Relaxed structures from a DFT study of these cases:
- bulk polar (Pca21) ZrO2; stress-free
- bulk CsCl-type NiAl; stress-free
- a shorted capacitor of polar (Pca21) ZrO2 (001) between NiAl(110) electrodes; 8 cation planes thick, CsCl-type NiAl strained to fit the film, abrupt single-domain model

They can include metastable forms, forms that only their symmetry keeps from distorting, and reference structures, such as a clean host or a free molecule. Many lattices were held, and may come from another functional. Learned potentials proposed many of the starting structures, and made any amorphous part.

A periodic stack of film and electrode (40 Al, 40 Ni, 96 O and 48 Zr atoms), relaxed in r2SCAN+rVV10 with its third lattice vector free:
224
Lattice="5.2694 0 0 0 15.1772 0 -1.3766 -7.2945 33.4037" pbc="T T T"
Zr 2.564 7.755 0.011
Zr 5.243 4.968 0.111
Zr 5.194 9.879 0.153
Zr 2.588 12.656 0.185
O 3.43 5.989 0.589
O 0.763 11.683 0.592
O 0.856 6.593 0.807
O 3.46 11.028 0.86
O 3.213 1.04 1.045
O 0.561 1.399 1.005
O 4.16 3.667 1.231
O 1.466 3.805 1.271
O 4.059 13.773 1.303
O 1.481 13.985 1.264
O 4.087 8.572 1.379
O 1.471 9.004 1.372
Zr 2.797 4.909 2.447
Zr 0.158 12.703 2.516
Zr 0.08 2.583 2.634
Zr 2.714 -0.126 2.668
Zr 0.234 7.592 2.657
Zr 2.859 9.98 2.675
O 1.95 11.694 3.248
O 4.587 5.912 3.255
O 1.992 6.606 3.31
O 4.634 10.971 3.297
O 4.442 0.928 3.461
O 1.791 1.505 3.465
O 3.778 3.591 3.811
O 1.181 3.942 3.844
O 3.829 13.658 3.849
O 1.155 14.017 3.84
O 3.915 8.595 3.903
O 1.276 8.993 3.895
Zr -0.182 -0.114 5.15
Zr 2.449 2.564 5.14
Zr -0.17 4.929 5.119
Zr 2.469 12.675 5.131
Zr 2.501 7.613 5.162
Zr -0.132 9.974 5.166
O 0.694 6.635 5.815
O 3.329 10.957 5.8
O 0.704 11.686 5.84
O 3.336 0.893 5.937
O 3.346 5.921 5.863
O 0.71 1.545 5.952
O 1.424 -1.126 6.392
O 4.057 3.556 6.394
O 1.413 3.941 6.415
O 4.056 8.612 6.426
O 1.422 8.985 6.419
O 4.047 13.673 6.403
Zr 2.783 -0.126 7.695
Zr 0.156 2.575 7.701
Zr 2.806 4.923 7.687
Zr 0.168 7.615 7.689
Zr 2.804 9.978 7.686
Zr 0.165 12.685 7.672
O 4.586 10.961 8.346
O 1.958 11.708 8.344
O 4.588 5.9 8.381
O 1.952 6.637 8.359
O 4.545 0.895 8.463
O 1.899 1.548 8.491
O 1.21 -1.121 8.934
O 1.23 9 8.946
O 3.857 -1.495 8.952
O 3.852 3.554 8.967
O 1.219 3.938 8.989
O 3.863 8.598 8.954
Zr -0.148 -0.126 10.228
Zr 2.475 2.596 10.248
Zr -0.175 4.943 10.248
Zr 2.458 7.62 10.228
Zr -0.178 9.964 10.216
Zr 2.475 12.668 10.198
O 3.299 10.937 10.848
O 0.655 11.723 10.838
O 3.283 5.87 10.875
O 0.657 6.671 10.861
O 3.367 0.907 10.992
O 0.771 1.517 11.106
O 4.046 -1.478 11.493
O 1.425 -1.124 11.45
O 4.05 3.539 11.537
O 4.016 8.582 11.494
O 1.373 9.013 11.48
O 1.419 3.941 11.558
Zr 0.161 -2.536 12.702
Zr 2.755 -0.096 12.725
Zr 2.802 9.941 12.744
Zr 0.194 2.634 12.807
Zr 2.827 4.986 12.805
Zr 0.175 7.635 12.783
O 4.677 5.805 13.28
O 2.007 6.742 13.288
O 4.612 10.899 13.299
O 2.014 11.763 13.281
O 4.505 0.94 13.539
O 1.855 1.5 13.802
O 1.216 -1.108 13.939
O 3.86 -1.437 14.022
O 3.872 8.566 14.045
O 1.268 9.054 14.019
O 3.937 3.516 14.12
O 1.272 3.979 14.129
Zr 2.423 -2.561 15.186
Zr -0.135 -0.117 15.167
Zr -0.216 9.942 15.245
Zr -0.235 5.071 15.323
Zr 2.396 7.619 15.343
Zr 2.482 2.781 15.39
O 3.116 5.74 15.549
O 0.533 -3.351 15.598
O 0.453 6.89 15.562
O 3.218 10.865 15.707
O 1.328 -1.122 16.431
O 3.929 1.261 16.359
O 3.921 -1.354 16.496
O 1.284 1.402 16.509
O 3.944 8.583 16.615
O 1.264 9.154 16.555
O 1.218 4.005 16.7
O 3.87 3.731 16.774
Zr 0.099 -2.454 17.549
Zr 2.646 0.034 17.498
O 2.013 6.952 17.616
Zr 0.005 2.562 17.693
Zr 2.77 9.988 17.706
O 2.076 -3.259 17.89
Zr 2.675 5.101 17.903
Zr 0.186 7.782 17.887
O -0.653 5.943 18.044
O -0.573 10.856 17.998
O 1.259 9.284 19.161
O 3.837 8.892 19.316
Al 2.324 -2.582 19.573
Ni 1.017 -0.493 19.71
Al -0.231 10.218 19.73
Ni 3.632 -0.527 19.832
Al -0.29 5.5 19.859
Al 2.315 1.501 20.106
Ni 1.015 3.496 20.063
Ni 3.645 3.499 20.115
Al -0.32 -2.368 20.283
Al -0.324 1.442 20.275
Al 2.371 9.307 20.697
Al 2.337 5.437 20.883
Ni 3.739 7.354 20.931
Ni 0.938 7.306 20.957
Ni 3.519 -3.82 21.309
Ni 1.094 -3.772 21.366
Al 2.308 -1.035 21.874
Al -0.314 -0.68 22.071
Ni 3.606 1.247 22.248
Ni 1.042 1.243 22.258
Al -0.294 3.353 22.306
Al 2.336 3.286 22.378
Al 2.346 7.371 22.903
Ni 1.008 9.47 22.892
Ni 3.672 9.504 22.922
Al -0.298 7.346 22.953
Ni 1.039 5.248 23.1
Ni 3.649 5.261 23.098
Al -0.314 -3.4 23.295
Al 2.332 -3.445 23.401
Ni 1.017 -1.322 23.977
Ni 3.635 -1.312 23.984
Al -0.304 0.812 24.289
Al 2.336 0.775 24.272
Ni 1.026 2.886 24.459
Ni 3.663 2.9 24.459
Ni 1.038 7.073 25.013
Ni 3.651 7.066 25.018
Al -0.293 9.208 24.993
Al 2.341 9.219 24.97
Al -0.288 4.898 25.149
Al 2.34 4.886 25.147
Ni 1.012 -3.88 25.333
Ni 3.662 -3.882 25.333
Al -0.297 -1.808 25.933
Al 2.331 -1.822 25.951
Ni 3.65 0.316 26.285
Ni 1.024 0.35 26.282
Al -0.285 2.532 26.596
Al 2.353 2.545 26.608
Ni 1.039 8.865 26.999
Ni 3.648 8.857 27.009
Al 2.341 6.708 27.102
Al -0.289 6.77 27.094
Al -0.293 -4.318 27.314
Ni 3.679 4.6 27.33
Al 2.337 -4.298 27.353
Ni 1.01 4.576 27.357
Ni 0.998 -2.319 27.992
Ni 3.683 -2.323 27.96
Al -0.282 -0.286 28.279
Al 2.345 -0.303 28.285
Ni 1.043 1.73 28.469
Ni 3.671 1.686 28.467
Ni 3.605 7.333 29.045
Ni 1.068 7.351 29.03
Ni 0.971 -4.538 29.3
Ni 3.698 -4.539 29.276
Al -0.281 5.472 29.533
Ni 3.563 3.648 29.729
Ni 1.16 3.673 29.794
Al 2.35 -2.655 30.024
Al -0.312 -6.37 30.282
Al 2.325 -6.158 30.275
Ni 3.694 -0.659 30.262
Ni 1.012 -0.631 30.258
Al 2.354 5.763 30.434
Al -0.283 -2.798 30.487
Al 2.364 1.517 30.534
Al -0.262 1.66 30.502
O -0.36 -6.572 32.075
O 2.255 -5.896 32.057
O -0.312 -3.488 32.179
O 2.325 6.34 32.167
O -0.191 1.679 32.274
O 2.437 1.66 32.304
Zr 0.64 -5.11 33.206
Zr 3.294 -7.172 33.288
